Relaxed crystal structures

UMo2B6 (Immm), relaxed in r2SCAN:
{"group": "Immm", "cell": {"a": 6.915, "b": 8.534, "c": 3.134}, "sites": [["U", "2a", 0, 0, 0], ["Mo", "4h", 0.5, 0.1562, 0], ["B", "4f", 0.3332, 0, 0.5], ["B", "8n", 0.2584, 0.1933, 0.5]]}

UMo2B6 (Immm), no spin, relaxed in r2SCAN:
{"group": "Immm", "cell": {"a": 6.846, "b": 8.552, "c": 3.11}, "sites": [["U", "2a", 0, 0, 0], ["Mo", "4h", 0.5, 0.1555, 0], ["B", "4f", 0.33, 0, 0.5], ["B", "8n", 0.2573, 0.1933, 0.5]]}

URe4B4 (P42/nmc), relaxed in r2SCAN:
{"group": "P4_2/nmc", "origin": 2, "cell": {"a": 5.38, "c": 7.452}, "sites": [["U", "2b", 0.75, 0.25, 0.25], ["Re", "8g", 0.25, 0.5049, 0.3953], ["B", "8g", 0.25, 0.0828, 0.1064]]}

URe3B2 (P6/mmm), relaxed in r2SCAN:
{"group": "P6/mmm", "cell": {"a": 5.511, "c": 3.106}, "sites": [["U", "1a", 0, 0, 0], ["Re", "3g", 0.5, 0, 0.5], ["B", "2c", "1/3", "2/3", 0]]}

UCo4B4 (P42/nmc), relaxed in r2SCAN:
{"group": "P4_2/nmc", "origin": 2, "cell": {"a": 5.021, "c": 6.982}, "sites": [["U", "2b", 0.75, 0.25, 0.25], ["Co", "8g", 0.25, 0.503, 0.3838], ["B", "8g", 0.25, 0.0769, 0.09]]}

UCo4B4 (P42/nmc), no spin, relaxed in r2SCAN:
{"group": "P4_2/nmc", "origin": 2, "cell": {"a": 4.969, "c": 6.925}, "sites": [["U", "2b", 0.75, 0.25, 0.25], ["Co", "8g", 0.25, 0.4965, 0.3914], ["B", "8g", 0.25, 0.0753, 0.0943]]}

UCr2B6 (Immm), relaxed in r2SCAN:
{"group": "Immm", "cell": {"a": 6.424, "b": 8.288, "c": 3.041}, "sites": [["U", "2a", 0, 0, 0], ["Cr", "4h", 0.5, 0.1553, 0], ["B", "4f", 0.3555, 0, 0.5], ["B", "8n", 0.2591, 0.1943, 0.5]]}

UReB4 (Cmmm), no spin, relaxed in r2SCAN:
{"group": "Cmmm", "cell": {"a": 7.281, "b": 9.321, "c": 3.599}, "sites": [["U", "4i", 0, 0.3002, 0], ["Re", "4g", 0.1872, 0, 0], ["B", "4j", 0, 0.093, 0.5], ["B", "4h", 0.3803, 0, 0.5], ["B", "8q", 0.2242, 0.1594, 0.5]]}
